Relaxed structures from a DFT study of the reaction NH3* + F* → NH2* + HF* on Rh(111) precovered with 6.0 N per nm²

They can include metastable forms and reference structures, such as a clean host or a free molecule. Learned potentials proposed many of the starting structures, and made any amorphous part.

A slab (N6Rh64), relaxed in rev-vdW-DF2 with the first 32 atoms held:
70
Lattice="10.7803 0 0 -5.3901 9.336 0 0 0 22.5" pbc="T T F"
Rh 0 1.556 6
Rh 2.695 1.556 6
Rh 5.39 1.556 6
Rh 8.085 1.556 6
Rh -1.347 3.89 6
Rh 1.347 3.89 6
Rh 4.043 3.89 6
Rh 6.738 3.89 6
Rh -2.695 6.224 6
Rh 0 6.224 6
Rh 2.695 6.224 6
Rh 5.39 6.224 6
Rh -4.043 8.558 6
Rh -1.348 8.558 6
Rh 1.348 8.558 6
Rh 4.043 8.558 6
Rh 1.347 0.778 8.2
Rh 4.043 0.778 8.2
Rh 6.738 0.778 8.2
Rh 9.433 0.778 8.2
Rh 0 3.112 8.2
Rh 2.695 3.112 8.2
Rh 5.39 3.112 8.2
Rh 8.085 3.112 8.2
Rh -1.347 5.446 8.2
Rh 1.347 5.446 8.2
Rh 4.043 5.446 8.2
Rh 6.738 5.446 8.2
Rh -2.695 7.78 8.2
Rh 0 7.78 8.2
Rh 2.695 7.78 8.2
Rh 5.39 7.78 8.2
Rh 8.071 0.005 10.335
Rh 4.042 2.327 10.332
Rh -2.684 4.665 10.335
Rh 2.692 4.661 10.348
Rh 4.035 7.018 10.348
Rh -0.002 0.015 10.368
Rh 2.703 0.003 10.358
Rh 5.377 0.008 10.403
Rh -1.344 2.331 10.375
Rh 1.363 2.327 10.361
Rh 6.745 2.337 10.369
Rh -0.005 4.662 10.361
Rh 5.402 4.669 10.372
Rh -4.038 7.003 10.365
Rh -1.348 6.992 10.372
Rh 1.346 7.014 10.36
Rh 2.723 6.175 12.515
Rh 5.324 6.286 12.538
Rh 0.017 1.619 12.632
Rh 5.403 1.642 12.603
Rh 8.057 1.567 12.597
Rh 1.325 3.95 12.637
Rh 6.724 3.898 12.601
Rh 4.038 3.995 12.593
Rh -2.743 6.244 12.589
Rh 0.06 6.28 12.625
Rh -4.132 8.53 12.592
Rh 4.064 8.559 12.607
Rh 2.727 1.553 12.719
Rh -1.331 3.914 12.787
Rh -1.378 8.519 12.802
Rh 1.335 8.58 12.793
N 8.2 0.083 13.723
N 4.129 2.483 13.698
N 7.972 4.751 13.712
N -2.877 9.279 13.744
N 0.099 3.107 13.812
N 0 7.688 13.852
